Relaxed point defects in TlInS2 (R-3m)

Each is one defect in a periodic cell, named by the atoms that it adds and removes. Nearby atoms may have rearranged, and its site needn't be the most stable one. Unless it was free, the lattice is the bulk crystal's, which may come from another functional.

Tl in place of one S atom (In12S23Tl13, charge +1), relaxed in r2SCAN:
48
Lattice="-7.7416 2.2348 -7.476 -1.9354 -7.8218 -7.476 -9.677 1.1174 7.476" pbc="T T T"
In -9.679 -3.246 -11.487
S -5.942 -5.601 -9.806
S -11.555 -2.311 -9.799
S -7.798 -2.327 -9.789
Tl -9.529 -5.436 -9.322
Tl -9.647 -1.185 -7.573
Tl -15.411 -4.478 -7.479
Tl -3.929 -4.448 -7.528
Tl -11.758 -4.38 -7.261
Tl -7.64 -4.394 -7.083
S -3.895 -6.719 -5.277
S -17.383 -3.354 -5.337
S -11.745 -0.087 -5.274
S -7.759 0.03 -5.244
S -7.749 -6.719 -5.15
S -13.586 -3.355 -5.085
S -9.686 -3.356 -5.149
S -5.767 -3.326 -5.088
In -9.848 1.023 -4.065
In -5.679 1.052 -4.03
In -13.541 -5.589 -3.708
In -9.689 -5.599 -3.711
In -5.782 -5.597 -3.718
In -15.504 -2.242 -3.696
In -11.626 -2.244 -3.71
In -7.741 -2.215 -3.717
In -3.869 -2.238 -3.67
In -13.565 1.097 -3.719
S -9.656 -1.013 -2.399
S -11.492 2.186 -2.403
S -11.627 -4.453 -2.27
S -7.744 -4.483 -2.313
S -13.53 -1.115 -2.258
S -1.946 -1.128 -2.285
S -5.848 -1.011 -2.349
S -15.467 2.21 -2.27
Tl -5.858 -3.362 -0.137
Tl -15.459 -0.045 -0.06
Tl -11.532 0.034 -0.107
Tl -3.918 0.031 -0.089
Tl -11.594 -6.695 -0.037
Tl -9.69 -3.288 -0.003
Tl -7.71 -0.148 0.189
S -13.439 1.068 2.248
S -11.601 -2.14 2.26
S -9.647 1.138 2.327
S -7.767 -2.264 2.383
In -9.667 -1.12 3.773

Tl in place of one S atom (In12S23Tl13, charge +3), relaxed in r2SCAN:
48
Lattice="-7.7416 2.2348 -7.476 -1.9354 -7.8218 -7.476 -9.677 1.1174 7.476" pbc="T T T"
In -9.668 -3.067 -11.524
S -5.882 -5.603 -9.874
S -7.796 -2.287 -9.871
S -11.53 -2.25 -9.803
Tl -9.658 -5.513 -9.385
Tl -15.498 -4.47 -7.537
Tl -9.615 -1.145 -7.537
Tl -11.655 -4.43 -7.076
Tl -7.659 -4.431 -7.034
S -11.746 -0.082 -5.291
S -17.474 -3.388 -5.179
S -13.543 -3.394 -5.229
S -7.734 -6.708 -5.143
S -3.799 -6.746 -5.081
S -5.84 -3.368 -5.14
S -9.67 -3.347 -5.141
S -7.743 0.09 -5.071
In -9.922 0.972 -3.99
In -5.568 0.982 -4.022
In -15.521 -2.251 -3.77
In -13.533 -5.592 -3.733
In -9.673 -5.587 -3.674
In -5.767 -5.59 -3.677
In -11.644 -2.262 -3.731
In -7.721 -2.206 -3.672
In -3.854 -2.225 -3.711
In -13.58 1.098 -3.734
S -11.634 -4.451 -2.287
S -7.733 -4.474 -2.299
S -13.583 -1.14 -2.341
S -9.672 -1.059 -2.345
S -5.773 -1.056 -2.31
S -1.933 -1.118 -2.323
S -15.474 2.197 -2.292
S -11.539 2.204 -2.34
Tl -11.575 0.029 -0.181
Tl -13.583 -3.372 -0.071
Tl -9.671 -3.355 -0.063
Tl -5.818 -3.375 -0.134
Tl -15.517 -0.025 -0.068
Tl -3.872 0.059 -0.064
Tl -7.736 -0.054 0.375
S -7.766 -2.21 2.248
S -11.631 -2.074 2.159
S -13.431 1.026 2.172
S -9.638 1.144 2.314
In -9.67 -1.104 3.742
Tl -9.694 1.105 7.419

Tl in place of one S atom (In12S23Tl13, charge -1), relaxed in r2SCAN:
48
Lattice="-7.7416 2.2348 -7.476 -1.9354 -7.8218 -7.476 -9.677 1.1174 7.476" pbc="T T T"
In -9.711 -3.366 -11.29
S -5.726 -5.571 -9.609
S -7.68 -2.218 -9.638
Tl -9.718 -5.566 -9.381
Tl -9.734 -1.185 -7.578
Tl -19.26 -4.419 -7.439
Tl -15.376 -4.446 -7.357
Tl -11.801 -4.221 -7.441
Tl -7.706 -4.433 -7.271
S -4.001 -6.77 -5.426
S -7.869 -0.052 -5.405
S -5.84 -3.373 -5.294
S -17.297 -3.294 -5.285
S -11.826 -0.13 -5.285
S -7.791 -6.736 -5.18
S -9.735 -3.373 -5.182
S -13.608 -3.343 -4.99
In -9.888 1.003 -4.193
In -5.823 -5.592 -3.825
In -7.758 -2.245 -3.835
In -3.849 -2.232 -3.789
In -9.695 -5.598 -3.739
In -11.629 -2.249 -3.691
In -13.572 1.112 -3.7
In -5.826 1.106 -3.741
In -13.516 -5.561 -3.635
In -15.481 -2.234 -3.594
S -9.623 -0.98 -2.46
S -11.463 2.204 -2.463
S -7.755 -4.48 -2.377
S -3.972 -4.426 -2.412
S -5.799 -1.261 -2.431
S -11.534 -4.432 -2.233
S -13.45 -1.056 -2.187
S -1.924 -1.117 -2.235
S -15.417 2.273 -2.231
Tl -5.855 -3.382 -0.278
Tl -13.489 -3.321 -0.058
Tl -3.959 -0.046 -0.108
Tl -7.55 -0.276 -0.005
Tl -15.419 0.045 -0.035
Tl -11.468 0.074 -0.049
Tl -9.609 -3.277 0.138
S -11.564 -2.203 2.348
S -9.677 1.127 2.376
S -13.508 1.163 2.365
S -7.779 -2.259 2.481
In -9.641 -1.105 3.85

Tl in place of one S atom (In12S23Tl13, charge -3), relaxed in r2SCAN:
48
Lattice="-7.7416 2.2348 -7.476 -1.9354 -7.8218 -7.476 -9.677 1.1174 7.476" pbc="T T T"
Tl -9.642 -5.567 -14.786
In -9.669 -3.344 -11.24
S -11.735 -2.199 -9.834
S -5.655 -5.536 -9.6
S -7.608 -2.139 -9.627
Tl -9.781 -5.636 -9.533
Tl -15.435 -4.42 -7.451
Tl -11.768 -4.282 -7.528
Tl -9.714 -1.169 -7.498
Tl -7.767 -4.438 -7.425
S -4.035 -6.627 -5.489
S -7.76 -0.181 -5.492
S -17.274 -3.261 -5.277
S -7.819 -6.715 -5.223
S -9.739 -3.409 -5.21
S -5.798 -3.354 -5.248
S -11.674 -0.034 -5.185
S -13.588 -3.359 -5.032
In -9.715 1.086 -3.889
In -5.822 -5.596 -3.835
In -7.756 -2.246 -3.841
In -3.874 -2.241 -3.758
In -5.799 1.124 -3.752
In -9.707 -5.61 -3.747
In -11.626 -2.273 -3.724
In -13.584 1.125 -3.732
In -13.514 -5.581 -3.642
In -15.47 -2.229 -3.616
S -7.754 -4.475 -2.372
S -5.823 -1.258 -2.382
S -9.694 -1.273 -2.346
S -13.45 -1.07 -2.272
S -11.757 2.294 -2.348
S -11.566 -4.516 -2.244
S -1.945 -1.131 -2.223
S -15.488 2.283 -2.249
Tl -5.802 -3.338 -0.221
Tl -7.582 -0.219 -0.067
Tl -11.512 0.055 -0.148
Tl -13.473 -3.287 -0.032
Tl -9.609 -3.328 0.028
Tl -15.386 0.033 -0.019
Tl -3.924 -0.025 -0.014
S -9.685 1.119 2.332
S -11.553 -2.19 2.386
S -7.773 -2.248 2.442
S -13.484 1.165 2.384
In -9.649 -1.086 3.83

Tl in place of one S atom (In12S23Tl13, charge +2, atomic moments summing to 0.5 μB), relaxed in r2SCAN:
48
Lattice="-7.7416 2.2348 -7.476 -1.9354 -7.8218 -7.476 -9.677 1.1174 7.476" pbc="T T T"
In -9.679 -3.138 -11.535
S -7.807 -2.312 -9.858
S -5.919 -5.605 -9.844
S -11.527 -2.297 -9.808
Tl -9.548 -5.434 -9.336
Tl -9.622 -1.169 -7.553
Tl -15.462 -4.482 -7.519
Tl -11.709 -4.411 -7.164
Tl -7.646 -4.404 -7.043
S -17.442 -3.374 -5.252
S -11.729 -0.077 -5.279
S -3.844 -6.731 -5.183
S -13.571 -3.371 -5.154
S -7.751 0.046 -5.163
S -7.741 -6.709 -5.147
S -9.68 -3.356 -5.139
S -5.793 -3.344 -5.094
In -9.864 1.002 -4.009
In -5.634 1.008 -4.019
In -13.546 -5.59 -3.72
In -9.683 -5.597 -3.689
In -5.77 -5.599 -3.696
In -15.514 -2.251 -3.748
In -11.638 -2.247 -3.719
In -7.733 -2.212 -3.687
In -3.865 -2.233 -3.684
In -13.564 1.095 -3.732
S -9.669 -1.045 -2.363
S -11.52 2.196 -2.37
S -11.636 -4.453 -2.278
S -7.737 -4.483 -2.301
S -13.567 -1.128 -2.303
S -1.943 -1.127 -2.307
S -5.813 -1.038 -2.316
S -15.47 2.194 -2.285
Tl -5.819 -3.376 -0.122
Tl -13.604 -3.339 -0.062
Tl -15.488 -0.052 -0.058
Tl -11.558 0.045 -0.148
Tl -3.89 0.052 -0.075
Tl -9.679 -3.331 -0.048
Tl -7.734 -0.084 0.289
S -11.62 -2.09 2.192
S -13.444 1.044 2.213
S -7.762 -2.239 2.306
S -9.647 1.146 2.32
In -9.671 -1.109 3.745
Tl -9.684 1.104 7.426

Tl in place of one S atom (In12S23Tl13, charge -2, atomic moments summing to 0.6 μB), relaxed in r2SCAN:
48
Lattice="-7.7416 2.2348 -7.476 -1.9354 -7.8218 -7.476 -9.677 1.1174 7.476" pbc="T T T"
In -9.697 -3.353 -11.279
S -5.691 -5.561 -9.613
S -7.655 -2.182 -9.644
Tl -9.772 -5.617 -9.488
Tl -11.782 -4.236 -7.501
Tl -9.728 -1.176 -7.534
Tl -19.297 -4.438 -7.393
Tl -15.401 -4.428 -7.401
Tl -7.764 -4.451 -7.343
S -4.028 -6.709 -5.451
S -7.83 -0.116 -5.438
S -5.817 -3.361 -5.277
S -17.287 -3.279 -5.283
S -7.804 -6.723 -5.194
S -9.734 -3.392 -5.188
S -11.727 -0.067 -5.217
S -13.595 -3.347 -5.008
In -9.771 1.065 -4.013
In -5.825 -5.588 -3.83
In -7.755 -2.249 -3.836
In -3.863 -2.236 -3.787
In -5.811 1.11 -3.753
In -9.699 -5.605 -3.735
In -11.627 -2.256 -3.701
In -13.574 1.114 -3.712
In -13.51 -5.572 -3.641
In -15.474 -2.233 -3.602
S -7.751 -4.476 -2.369
S -3.974 -4.429 -2.397
S -5.805 -1.26 -2.413
S -9.661 -1.134 -2.399
S -11.625 2.253 -2.402
S -11.547 -4.472 -2.235
S -13.451 -1.065 -2.219
S -1.935 -1.126 -2.233
S -15.449 2.276 -2.235
Tl -5.812 -3.357 -0.24
Tl -3.943 -0.041 -0.06
Tl -11.485 0.072 -0.096
Tl -13.492 -3.317 -0.045
Tl -7.558 -0.251 -0.046
Tl -15.418 0.036 -0.024
Tl -9.605 -3.291 0.101
S -11.555 -2.195 2.356
S -9.677 1.124 2.354
S -13.495 1.164 2.366
S -7.771 -2.256 2.462
In -9.642 -1.094 3.838

In in place of one S atom (In13S23Tl12, charge +1), loosely relaxed in r2SCAN:
48
Lattice="-7.7416 2.2348 -7.476 -1.9354 -7.8218 -7.476 -9.677 1.1174 7.476" pbc="T T T"
In -9.703 -3.327 -11.405
S -5.951 -5.598 -9.841
S -11.604 -2.266 -9.755
S -7.769 -2.318 -9.75
In -9.427 -5.391 -9.297
Tl -9.646 -1.175 -7.578
Tl -15.404 -4.479 -7.489
Tl -3.932 -4.449 -7.514
Tl -11.708 -4.417 -7.274
Tl -7.626 -4.4 -7.07
S -3.942 -6.715 -5.28
S -17.362 -3.366 -5.35
S -11.747 -0.08 -5.279
S -9.677 -3.359 -5.158
S -7.765 0.067 -5.217
S -7.757 -6.716 -5.148
S -13.567 -3.366 -5.122
S -5.773 -3.325 -5.089
In -5.651 1.047 -4.068
In -9.864 1.043 -4.048
In -13.526 -5.593 -3.728
In -9.696 -5.602 -3.713
In -5.799 -5.591 -3.705
In -15.502 -2.237 -3.714
In -11.628 -2.243 -3.728
In -7.74 -2.208 -3.719
In -3.865 -2.246 -3.669
In -13.573 1.095 -3.721
S -9.663 -1.019 -2.413
S -5.85 -0.986 -2.374
S -11.51 2.185 -2.39
S -7.761 -4.476 -2.308
S -11.634 -4.446 -2.277
S -13.528 -1.121 -2.269
S -1.951 -1.122 -2.285
S -15.475 2.213 -2.267
Tl -5.888 -3.311 -0.146
Tl -15.454 -0.04 -0.084
Tl -11.522 -0.009 -0.092
Tl -3.928 0.037 -0.08
Tl -11.6 -6.682 -0.037
Tl -9.693 -3.281 0.014
Tl -7.711 -0.13 0.126
S -13.417 1.05 2.234
S -11.606 -2.21 2.307
S -9.646 1.126 2.321
S -7.778 -2.268 2.394
In -9.675 -1.136 3.785

In in place of one S atom (In13S23Tl12, charge +3), loosely relaxed in r2SCAN:
48
Lattice="-7.7416 2.2348 -7.476 -1.9354 -7.8218 -7.476 -9.677 1.1174 7.476" pbc="T T T"
In -9.668 -3.1 -11.495
S -5.874 -5.592 -9.871
S -7.781 -2.283 -9.871
S -11.54 -2.249 -9.795
In -9.661 -5.495 -9.321
Tl -15.503 -4.476 -7.535
Tl -9.612 -1.14 -7.539
Tl -11.637 -4.441 -7.091
Tl -7.671 -4.437 -7.046
S -11.725 -0.07 -5.286
S -7.736 -6.707 -5.152
S -17.466 -3.384 -5.189
S -13.529 -3.403 -5.25
S -9.673 -3.351 -5.15
S -3.808 -6.742 -5.093
S -5.85 -3.373 -5.15
S -7.741 0.08 -5.079
In -9.896 0.986 -3.969
In -5.596 0.998 -3.989
In -15.517 -2.25 -3.784
In -13.538 -5.592 -3.738
In -9.674 -5.589 -3.678
In -5.77 -5.59 -3.678
In -11.641 -2.258 -3.738
In -7.724 -2.21 -3.671
In -3.852 -2.227 -3.711
In -13.575 1.098 -3.742
S -13.586 -1.14 -2.357
S -11.636 -4.452 -2.299
S -7.735 -4.477 -2.299
S -9.672 -1.061 -2.339
S -5.773 -1.069 -2.302
S -1.93 -1.116 -2.323
S -15.475 2.195 -2.303
S -11.541 2.207 -2.336
Tl -11.591 0.021 -0.169
Tl -13.578 -3.37 -0.069
Tl -9.675 -3.356 -0.062
Tl -5.813 -3.374 -0.131
Tl -15.512 -0.023 -0.066
Tl -3.866 0.061 -0.064
Tl -7.735 -0.032 0.355
S -7.765 -2.198 2.23
S -11.633 -2.098 2.176
S -13.453 1.034 2.192
S -9.642 1.142 2.302
In -9.673 -1.106 3.736
Tl -9.69 1.106 7.418

In in place of one S atom (In13S23Tl12, charge -1), relaxed in r2SCAN:
48
Lattice="-7.7416 2.2348 -7.476 -1.9354 -7.8218 -7.476 -9.677 1.1174 7.476" pbc="T T T"
In -9.719 -3.39 -11.24
S -5.724 -5.573 -9.607
S -7.675 -2.206 -9.632
In -9.7 -5.577 -9.37
Tl -9.736 -1.175 -7.582
Tl -11.779 -4.225 -7.483
Tl -19.258 -4.415 -7.437
Tl -15.373 -4.444 -7.346
Tl -7.728 -4.44 -7.299
S -3.995 -6.766 -5.417
S -7.866 -0.045 -5.395
S -5.849 -3.376 -5.312
S -17.305 -3.302 -5.258
S -11.824 -0.123 -5.283
S -7.792 -6.736 -5.188
S -9.738 -3.372 -5.186
S -13.609 -3.348 -4.989
In -9.885 1.007 -4.185
In -5.828 -5.589 -3.832
In -7.757 -2.246 -3.841
In -3.848 -2.23 -3.81
In -9.694 -5.599 -3.746
In -11.632 -2.246 -3.695
In -13.575 1.115 -3.703
In -5.837 1.105 -3.703
In -13.514 -5.564 -3.637
In -15.479 -2.231 -3.592
S -9.62 -0.982 -2.459
S -11.466 2.207 -2.462
S -7.755 -4.476 -2.383
S -3.982 -4.41 -2.421
S -5.791 -1.275 -2.437
S -11.531 -4.428 -2.24
S -13.451 -1.054 -2.189
S -1.924 -1.117 -2.239
S -15.415 2.276 -2.233
Tl -5.857 -3.393 -0.262
Tl -13.487 -3.321 -0.054
Tl -3.954 -0.047 -0.113
Tl -7.539 -0.269 -0.034
Tl -15.42 0.052 -0.035
Tl -11.467 0.07 -0.038
Tl -9.606 -3.285 0.147
S -11.561 -2.23 2.36
S -9.681 1.129 2.368
S -13.523 1.175 2.37
S -7.784 -2.258 2.481
In -9.643 -1.1 3.848

In in place of one S atom (In13S23Tl12, charge -3), relaxed in r2SCAN:
48
Lattice="-7.7416 2.2348 -7.476 -1.9354 -7.8218 -7.476 -9.677 1.1174 7.476" pbc="T T T"
Tl -9.639 -5.564 -14.759
In -9.666 -3.348 -11.18
S -11.742 -2.189 -9.823
S -5.658 -5.538 -9.573
S -7.607 -2.134 -9.602
In -9.785 -5.643 -9.543
Tl -11.747 -4.288 -7.544
Tl -9.721 -1.16 -7.48
Tl -15.436 -4.418 -7.422
Tl -7.796 -4.448 -7.432
S -4.037 -6.64 -5.461
S -7.772 -0.177 -5.461
S -7.818 -6.713 -5.204
S -9.743 -3.407 -5.196
S -5.806 -3.355 -5.247
S -17.278 -3.26 -5.243
S -11.66 -0.026 -5.148
S -13.585 -3.357 -5.013
In -5.821 -5.593 -3.823
In -7.76 -2.249 -3.828
In -3.874 -2.246 -3.754
In -9.714 1.091 -3.835
In -9.71 -5.606 -3.738
In -11.628 -2.272 -3.701
In -13.587 1.123 -3.714
In -5.802 1.131 -3.695
In -13.516 -5.576 -3.623
In -15.469 -2.229 -3.598
S -7.751 -4.477 -2.359
S -5.818 -1.27 -2.373
S -9.698 -1.284 -2.317
S -11.773 2.301 -2.325
S -11.566 -4.515 -2.228
S -13.456 -1.073 -2.249
S -1.944 -1.128 -2.215
S -15.487 2.288 -2.24
Tl -5.805 -3.341 -0.194
Tl -7.577 -0.198 -0.078
Tl -11.518 0.054 -0.13
Tl -13.473 -3.292 -0.003
Tl -15.39 0.041 0.006
Tl -3.924 -0.032 0.006
Tl -9.606 -3.33 0.052
S -9.696 1.117 2.344
S -11.55 -2.207 2.411
S -13.5 1.172 2.417
S -7.77 -2.249 2.458
In -9.649 -1.087 3.843

In in place of one S atom (In13S23Tl12, charge +2, atomic moments summing to 0.5 μB), loosely relaxed in r2SCAN:
48
Lattice="-7.7416 2.2348 -7.476 -1.9354 -7.8218 -7.476 -9.677 1.1174 7.476" pbc="T T T"
In -9.697 -3.195 -11.481
S -5.928 -5.597 -9.866
S -11.559 -2.265 -9.778
S -7.798 -2.322 -9.829
In -9.343 -5.346 -9.312
Tl -9.628 -1.156 -7.551
Tl -15.46 -4.484 -7.522
Tl -3.931 -4.465 -7.539
Tl -11.657 -4.451 -7.217
Tl -7.631 -4.402 -6.993
S -17.429 -3.373 -5.283
S -11.723 -0.065 -5.27
S -3.872 -6.735 -5.173
S -13.555 -3.383 -5.186
S -7.747 -6.706 -5.144
S -9.671 -3.357 -5.148
S -5.799 -3.349 -5.087
S -7.763 0.06 -5.149
In -9.864 1.018 -3.972
In -5.641 1.013 -4.042
In -15.515 -2.248 -3.771
In -13.543 -5.595 -3.743
In -9.691 -5.598 -3.69
In -5.782 -5.601 -3.678
In -11.641 -2.247 -3.737
In -7.735 -2.207 -3.685
In -3.864 -2.231 -3.676
In -13.572 1.091 -3.732
S -9.676 -1.05 -2.369
S -11.542 2.19 -2.352
S -11.647 -4.45 -2.293
S -7.749 -4.48 -2.296
S -13.571 -1.14 -2.314
S -1.94 -1.122 -2.309
S -5.814 -1.027 -2.325
S -15.485 2.191 -2.286
Tl -5.836 -3.349 -0.123
Tl -15.495 -0.055 -0.087
Tl -11.564 0.01 -0.137
Tl -3.898 0.056 -0.074
Tl -9.687 -3.32 -0.039
Tl -7.744 -0.064 0.227
S -11.631 -2.14 2.228
S -13.447 1.038 2.208
S -7.77 -2.241 2.313
S -9.647 1.136 2.313
In -9.68 -1.121 3.745
Tl -9.694 1.113 7.427

In in place of one S atom (In13S23Tl12, charge -2, atomic moments summing to 0.6 μB), relaxed in r2SCAN:
48
Lattice="-7.7416 2.2348 -7.476 -1.9354 -7.8218 -7.476 -9.677 1.1174 7.476" pbc="T T T"
In -9.698 -3.371 -11.238
S -5.686 -5.563 -9.605
S -7.652 -2.173 -9.635
In -9.768 -5.629 -9.503
Tl -11.76 -4.239 -7.542
Tl -9.732 -1.166 -7.531
Tl -7.787 -4.461 -7.375
Tl -19.294 -4.435 -7.387
Tl -15.397 -4.422 -7.388
S -4.025 -6.714 -5.439
S -7.832 -0.109 -5.424
S -5.825 -3.361 -5.297
S -17.292 -3.283 -5.263
S -7.808 -6.721 -5.204
S -9.736 -3.393 -5.198
S -11.72 -0.059 -5.204
S -13.593 -3.348 -5.006
In -9.765 1.071 -3.985
In -5.83 -5.584 -3.839
In -7.758 -2.251 -3.844
In -3.861 -2.236 -3.808
In -9.7 -5.603 -3.744
In -11.626 -2.255 -3.704
In -13.578 1.117 -3.715
In -5.813 1.113 -3.714
In -13.507 -5.572 -3.642
In -15.473 -2.232 -3.599
S -7.749 -4.474 -2.377
S -3.981 -4.418 -2.41
S -5.798 -1.275 -2.423
S -9.662 -1.144 -2.391
S -11.638 2.259 -2.398
S -11.546 -4.472 -2.24
S -13.455 -1.065 -2.22
S -1.934 -1.126 -2.237
S -15.45 2.282 -2.24
Tl -5.812 -3.365 -0.227
Tl -7.545 -0.237 -0.078
Tl -3.942 -0.044 -0.06
Tl -11.481 0.072 -0.094
Tl -13.487 -3.318 -0.038
Tl -15.421 0.044 -0.021
Tl -9.597 -3.297 0.105
S -9.683 1.123 2.349
S -11.551 -2.218 2.365
S -13.508 1.176 2.372
S -7.773 -2.256 2.461
In -9.642 -1.091 3.837

In in place of one Tl atom (In13S24Tl11, charge +2), relaxed in r2SCAN:
48
Lattice="-7.7416 2.2348 -7.476 -1.9354 -7.8218 -7.476 -9.677 1.1174 7.476" pbc="T T T"
In -9.613 -3.35 -11.435
S -9.641 -5.567 -10.097
S -11.637 -2.352 -9.927
S -5.837 -5.515 -9.822
S -7.693 -2.299 -9.827
Tl -7.837 -4.527 -7.559
Tl -11.581 -4.555 -7.453
Tl -9.643 -1.382 -7.538
Tl -15.346 -4.606 -7.407
S -3.579 -6.75 -5.796
S -7.637 0.265 -5.783
S -17.267 -3.264 -5.4
S -11.52 0.058 -5.446
S -5.99 -3.458 -5.131
S -13.417 -3.393 -5.086
S -7.911 -6.685 -4.965
S -9.747 -3.506 -4.972
In -9.535 1.202 -4.127
In -5.773 1.173 -3.958
In -11.548 -2.052 -3.901
In -13.356 1.08 -3.902
In -4.031 -2.327 -3.766
In -15.403 -2.191 -3.82
In -6.004 -5.553 -3.588
In -7.813 -2.414 -3.598
In -13.553 -5.599 -3.54
In -9.8 -5.654 -3.421
S -9.603 -0.944 -2.547
S -11.431 2.215 -2.544
S -5.913 -1.084 -2.448
S -13.388 -1.027 -2.407
S -7.828 -4.517 -2.059
S -1.926 -1.108 -1.899
S -11.687 -4.696 -1.793
S -15.716 2.287 -1.777
In -0.187 -0.109 -0.187
Tl -4.084 0.151 -0.058
Tl -5.8 -3.35 -0.009
Tl -13.657 -3.165 -0.035
Tl -15.367 -0.185 -0.027
Tl -11.556 0.033 -0.045
Tl -7.805 0.066 0.046
Tl -9.743 -3.164 0.068
S -11.632 -2.12 2.405
S -7.712 -2.099 2.392
S -13.464 1.048 2.4
S -9.715 1.095 2.586
In -9.689 -1.114 3.939

One Tl vacancy (In23S46Tl22, charge -1), relaxed in r2SCAN:
91
Lattice="9.677 10.0566 0 11.6124 -2.2348 7.476 11.6124 -4.4696 -7.476" pbc="T T T"
S 13.54 -3.356 -5.151
S 11.61 -0.002 -5.166
S 15.471 0.003 -5.177
S 19.347 0.012 -5.181
S 17.411 3.357 -5.169
S 9.676 -3.353 -5.147
S 21.285 3.349 -5.145
In 19.348 -2.231 -3.753
In 11.609 -2.25 -3.736
In 7.753 -2.245 -3.737
In 15.459 -2.246 -3.745
In 9.677 1.112 -3.733
In 13.543 1.114 -3.733
In 17.41 1.114 -3.741
In 21.288 1.129 -3.737
In 15.475 4.476 -3.738
In 19.357 4.47 -3.735
In 23.213 4.469 -3.735
S 15.49 -4.483 -2.29
S 19.358 -4.47 -2.314
S 5.809 -1.124 -2.302
S 9.682 -1.116 -2.284
S 13.543 -1.117 -2.287
S 17.408 -1.13 -2.313
S 21.284 -1.121 -2.308
S 7.746 2.235 -2.302
S 11.611 2.238 -2.301
S 15.475 2.232 -2.304
S 19.335 2.225 -2.29
S 23.233 2.223 -2.282
S 27.109 2.232 -2.296
S 13.538 5.587 -2.304
S 17.407 5.573 -2.287
S 21.287 5.578 -2.272
Tl 21.354 -3.463 -0.01
Tl 25.103 -3.467 0.005
Tl 13.558 -3.352 0
Tl 17.435 -3.361 -0.004
Tl 3.757 -0.001 -0.002
Tl 7.721 0.004 0.005
Tl 11.612 0.013 -0.006
Tl 15.483 0.003 0.002
Tl 19.36 -0.027 -0.01
Tl 23.224 -0.025 -0.008
Tl 27.098 -0.011 -0.001
Tl 17.418 3.349 -0.002
Tl 21.289 3.339 0.006
Tl 25.18 3.347 -0.005
Tl 5.803 3.363 0.001
Tl 9.677 3.377 0.008
Tl 13.54 3.379 0.01
Tl 29.145 3.352 0.002
Tl 15.466 6.713 0.005
Tl 19.344 6.705 0.001
Tl 7.797 6.819 0.001
Tl 11.547 6.815 0.009
S 11.614 -2.226 2.271
S 15.495 -2.221 2.285
S 19.363 -2.235 2.303
S 5.792 1.12 2.296
S 9.668 1.128 2.281
S 13.566 1.127 2.289
S 17.426 1.12 2.303
S 21.289 1.113 2.301
S 25.155 1.116 2.302
S 11.617 4.473 2.307
S 15.493 4.481 2.312
S 19.358 4.469 2.286
S 23.22 4.468 2.284
S 27.093 4.475 2.301
S 13.543 7.821 2.314
S 17.412 7.834 2.29
In 5.806 -1.118 3.738
In 9.688 -1.117 3.735
In 13.545 -1.118 3.734
In 17.425 -1.124 3.737
In 11.613 2.223 3.737
In 15.492 2.238 3.741
In 19.358 2.239 3.733
In 23.223 2.24 3.733
In 17.442 5.598 3.745
In 21.292 5.602 3.736
In 25.149 5.597 3.736
In 13.554 5.582 3.753
S 11.616 0.003 5.144
S 19.362 6.708 5.15
S 23.226 6.705 5.146
S 15.49 -0.005 5.168
S 13.554 3.34 5.181
S 17.43 3.349 5.177
S 21.291 3.354 5.165
